Relaxed surfaces of Al3Ga9O17 (R3m)

Miller indices refer to the conventional cell with roughly a = 5.8 Å, c = 34.8 Å. A slab's termination, or an adsorbate's site, needn't be the most stable one. Unless it was free, the lattice is the bulk crystal's, which may come from another functional.

A (0001) slab (6 Al, 18 Ga and 34 O atoms), relaxed in r2SCAN with the first 20 atoms held:
58
Lattice="5.78 0 0 0 10.0112 0 0 0 24.3215" pbc="T T F"
Ga 0 0 10.547
Ga 2.89 5.006 10.547
Al 2.89 1.669 11.114
Al 0 6.674 11.114
Ga 0 3.337 11.701
Ga 2.89 8.343 11.701
O 2.89 0.13 12.205
O 1.558 2.438 12.205
O 4.222 2.438 12.205
O 0 5.136 12.205
O 1.332 7.443 12.205
O 4.448 7.443 12.205
O 0 0 12.41
O 2.89 5.006 12.41
Ga 1.431 0.826 13.609
Ga 4.349 0.826 13.609
Ga 2.89 3.353 13.609
Ga 1.459 5.832 13.609
Ga 4.321 5.832 13.609
Ga 0 8.359 13.609
Al 0 0 7.388
Al 2.89 5.006 7.388
O 0 1.684 7.599
O 1.432 4.164 7.599
O 4.348 4.164 7.599
O 2.89 6.689 7.599
O 1.458 9.169 7.599
O 4.322 9.169 7.599
O 2.89 1.668 7.72
O 0 6.674 7.72
Ga 1.444 2.504 8.598
Ga 4.336 2.504 8.598
Ga 0 5.004 8.598
Ga 1.446 7.509 8.598
Ga 4.334 7.509 8.598
Ga 2.89 10.01 8.598
O 0 3.337 9.707
O 2.89 8.343 9.707
O 1.541 0.89 9.888
O 4.239 0.89 9.888
O 2.89 3.226 9.888
O 1.349 5.896 9.888
O 4.431 5.896 9.888
O 0 8.231 9.888
O 0 1.722 14.411
O 2.89 1.669 14.39
O 1.399 4.145 14.415
O 4.381 4.146 14.414
O 0 6.674 14.39
O 2.89 6.727 14.412
O 1.49 9.151 14.415
O 4.289 9.151 14.413
Al 0 3.337 15.2
Al 2.89 8.343 15.2
O 5.777 3.325 16.883
O 2.894 8.337 16.883
Ga 5.633 2.825 18.588
Ga 3.066 7.903 18.604

A (11-20) slab (12 Al, 36 Ga and 68 O atoms), relaxed in r2SCAN with the first 46 atoms held:
116
Lattice="10.0112 0 0 3.3371 11.6058 0 0 0 25.5274" pbc="T T F"
Al 5.006 0.024 11.319
Ga 1.669 0.611 11.319
O 3.467 1.116 11.319
O 8.343 1.321 11.319
Ga 6.69 2.519 11.319
O 5.006 3.338 11.319
O 10.047 3.38 11.319
Al 1.669 4.097 11.319
O 1.669 5.8 11.319
Ga 5.006 6.262 11.319
Al 11.68 7.486 11.319
O 3.344 8.165 11.319
O 8.343 8.278 11.319
Ga 6.675 9.149 11.319
O 5.006 10.286 11.319
O 9.891 10.463 11.319
Ga 11.68 11.064 11.319
O 5.775 1.116 12.651
Ga 9.169 2.519 12.75
O 2.485 3.38 12.732
O 7.568 10.463 12.66
Ga 4.163 2.519 12.777
O 7.49 3.38 12.795
O 5.836 8.165 12.757
O 10.842 8.165 12.77
Ga 4.171 9.149 12.765
Ga 9.176 9.149 12.763
O 0.769 1.116 12.877
O 12.574 10.463 12.868
Al 10.011 0.024 14.209
Ga 6.674 0.611 14.209
O 8.473 1.116 14.209
O 3.337 1.321 14.209
Ga 1.684 2.519 14.209
O 10.011 3.338 14.209
O 5.042 3.38 14.209
Al 6.674 4.097 14.209
O 6.674 5.8 14.209
Ga 10.011 6.262 14.209
Al 6.674 7.486 14.209
O 8.35 8.165 14.209
O 3.337 8.278 14.209
Ga 11.681 9.149 14.209
O 10.011 10.286 14.209
O 4.886 10.463 14.209
Ga 6.674 11.064 14.209
O 7.648 3.326 6.857
O 5.714 8.207 6.925
O 0.633 1.341 7.12
Ga 9.149 2.483 7.148
O 12.774 10.261 7.132
Ga 4.229 9.094 7.18
Ga 9.03 6.345 7.633
Al 6.781 4.084 8.224
O 7.067 5.835 8.171
Al 0.028 0.01 8.296
O 5.124 3.674 8.337
Al 6.579 7.529 8.302
O 8.472 1.05 8.408
O 3.321 1.444 8.373
O 8.251 8.099 8.375
O 10.073 10.231 8.419
Ga 1.643 2.374 8.53
O 10.085 3.436 8.478
O 3.279 8.18 8.518
Ga 11.73 9.262 8.538
O 4.935 10.531 8.454
Ga 6.857 0.375 8.787
Ga 6.508 11.345 8.834
Ga 4.26 2.833 9.626
Ga 9.144 8.965 9.721
O 0.774 1.098 9.76
O 7.487 3.357 9.777
O 12.621 10.501 9.794
Ga 9.172 2.61 9.908
O 2.487 3.426 9.855
O 5.81 8.138 9.863
O 10.873 8.21 9.87
Ga 4.158 9.113 9.917
O 5.751 1.129 9.97
O 7.584 10.464 9.982
O 12.589 10.464 15.546
O 0.746 1.129 15.558
Ga 4.166 2.61 15.62
Ga 9.164 9.113 15.61
O 7.493 3.426 15.673
O 10.816 8.138 15.664
O 5.867 8.21 15.658
O 7.615 10.501 15.733
O 5.779 1.098 15.767
O 2.481 3.357 15.75
Ga 4.138 8.965 15.807
Ga 9.265 2.833 15.901
Ga 1.852 0.375 16.741
Ga 11.514 11.345 16.694
Ga 6.649 2.374 16.997
O 5.079 3.436 17.05
O 8.285 8.18 17.01
Ga 6.724 9.262 16.99
O 3.466 1.05 17.12
O 5.067 10.231 17.109
O 9.94 10.531 17.074
Al 5.033 0.01 17.231
O 8.327 1.444 17.155
O 10.13 3.674 17.191
Al 11.584 7.529 17.225
O 3.245 8.099 17.152
Al 1.776 4.084 17.304
O 2.061 5.835 17.356
Ga 4.025 6.345 17.895
Ga 9.235 9.094 18.348
O 5.639 1.341 18.408
Ga 4.143 2.483 18.38
O 7.768 10.261 18.395
O 10.72 8.207 18.603
O 2.643 3.326 18.67

A (01-12) slab (9 Al, 27 Ga and 51 O atoms), relaxed in r2SCAN with the first 29 atoms held:
87
Lattice="5.78 0 0 0 12.076 0 0 0 27.4983" pbc="T T F"
O 2.89 8.502 11.781
O 0 8.639 11.945
O 1.476 1.169 12.295
O 4.304 1.169 12.295
Ga 1.444 7.179 12.269
Ga 4.336 7.179 12.269
Ga 2.89 10.358 12.314
Ga 0 0.12 12.826
O 2.89 6.004 12.791
O 0 6.111 12.829
Al 2.89 1.632 13.278
O 1.332 10.594 13.318
O 4.448 10.594 13.318
O 2.89 3.269 13.748
Al 0 9.333 13.756
Al 2.89 4.89 14.214
O 1.341 7.997 14.177
O 4.439 7.997 14.177
O 2.89 0.492 14.648
O 0 0.441 14.671
Ga 0 6.488 14.673
O 1.439 5.31 15.207
O 4.341 5.31 15.207
Ga 2.89 8.328 15.203
Ga 1.459 11.498 15.255
Ga 4.321 11.498 15.255
Ga 0 3.252 15.479
O 0 9.957 15.536
O 2.89 10.118 15.718
O 0 9.862 6.994
O 2.89 9.898 7.262
O 1.336 2.596 7.387
O 4.444 2.596 7.387
Ga 1.441 8.69 7.601
Ga 4.339 8.69 7.601
Ga 0 11.511 7.797
Ga 2.89 2.189 8.004
O 0 7.478 7.966
O 2.89 7.47 7.99
Al 0 3.035 8.392
O 1.537 11.95 8.583
O 4.243 11.95 8.583
Al 2.89 10.753 8.935
O 0 4.641 9.038
Al 0 6.294 9.343
O 1.547 9.382 9.471
O 4.233 9.382 9.471
O 0 1.903 9.837
O 2.89 1.902 9.872
Ga 2.89 7.859 9.853
Ga 2.89 4.675 10.344
Ga 1.435 0.843 10.395
Ga 4.345 0.843 10.395
O 1.443 6.707 10.392
O 4.337 6.707 10.392
Ga 0 9.738 10.447
O 2.89 11.37 10.752
O 0 11.513 10.954
O 0 7.083 16.643
O 2.89 7.23 16.789
Ga 0 8.946 17.032
Ga 1.447 5.743 17.056
Ga 4.333 5.743 17.056
O 1.379 11.844 17.149
O 4.401 11.844 17.149
O 2.89 4.69 17.605
Ga 2.89 10.903 17.642
O 0 4.651 17.718
O 1.516 9.152 18.099
O 4.264 9.152 18.099
Al 0 0.258 18.182
Al 2.89 7.917 18.587
O 0 1.875 18.677
O 1.596 6.578 19.074
O 4.184 6.578 19.074
Al 0 3.5 19.168
Ga 2.89 4.908 19.441
O 2.89 11.147 19.527
O 0 11.144 19.597
Ga 0 7.18 19.694
Ga 1.442 9.947 19.907
Ga 4.338 9.947 19.907
O 1.51 3.879 20.095
O 4.27 3.879 20.095
O 2.89 8.729 20.281
O 0 8.758 20.562
Ga 2.89 2.421 20.818

A (01-15) slab (9 Al, 27 Ga and 51 O atoms), relaxed in r2SCAN with the first 43 atoms held:
87
Lattice="5.78 0 0 2.89 14.2932 0 0 0 27.1581" pbc="T T F"
Al 2.89 1.209 10.983
Ga 2.89 6.998 11.034
Ga 2.89 13.535 11.623
Ga 5.78 2.56 11.953
O 1.341 4.148 11.994
O 4.439 4.148 11.994
Al 5.78 5.548 12.047
O 4.304 9.723 11.988
O 7.256 9.723 11.988
O 1.439 1.271 12.059
O 4.341 1.271 12.059
O 4.448 6.883 12.059
O 7.112 6.883 12.059
Ga 5.78 8.557 12.135
Ga 2.89 4.114 13.071
Al 2.89 9.829 13.069
O 5.78 5.536 13.933
Ga 1.446 1.098 13.986
Ga 4.334 1.098 13.986
O 5.78 2.509 13.972
O 5.78 8.238 13.981
O 2.89 8.294 13.976
O 2.89 11.212 14.063
O 2.89 14.11 14.083
O 2.89 2.582 14.173
O 2.89 5.627 14.158
Ga 1.459 7.082 14.187
Ga 4.321 7.082 14.187
O 5.78 14.197 14.154
Al 2.89 12.581 15.047
Ga 5.78 4.077 15.099
Ga 5.78 10.613 15.688
Ga 5.78 13.932 16.017
O 1.549 1.227 16.059
O 4.231 1.227 16.059
Al 2.89 2.626 16.111
O 1.558 3.961 16.124
O 4.222 3.961 16.124
O 1.414 6.801 16.052
O 4.366 6.801 16.052
O 4.341 12.643 16.124
O 7.219 12.643 16.124
Ga 2.89 5.635 16.2
Ga 5.78 10.678 7.708
O 4.5 12.31 7.749
O 7.06 12.31 7.749
O 1.543 7.033 7.946
O 4.237 7.033 7.946
O 4.149 9.757 7.918
O 7.411 9.757 7.918
Al 2.89 8.123 8.089
Ga 2.89 11.395 8.06
Ga 5.78 7.079 8.774
Al 5.78 12.824 8.908
O 5.78 11.147 9.729
O 2.89 8.472 9.934
O 2.89 11.154 9.941
O 2.89 2.779 10.044
O 5.78 2.904 10.043
Ga 1.487 4.113 10.037
Ga 4.293 4.113 10.037
O 2.89 5.375 10.028
O 5.78 14.107 10.008
O 5.78 5.459 10.069
O 5.78 8.562 10.117
Ga 4.314 9.914 10.106
Ga 7.246 9.914 10.106
Al 5.78 6.905 17.127
Ga 5.78 1.233 17.198
O 5.78 8.413 17.914
O 2.89 2.817 18.004
O 5.78 13.861 18.008
Ga 1.431 4.055 18.079
Ga 4.349 4.055 18.079
O 2.89 5.361 18.133
O 5.78 5.369 18.143
Ga 4.342 12.694 18.052
Ga 7.218 12.694 18.052
O 2.89 13.985 18.194
O 5.78 2.783 18.255
O 5.78 11.313 18.557
O 2.89 11.588 18.63
Al 5.78 9.587 19.132
Ga 2.89 10.208 19.705
O 4.319 9.278 20.133
O 7.241 9.278 20.133
Ga 2.89 7.421 20.245
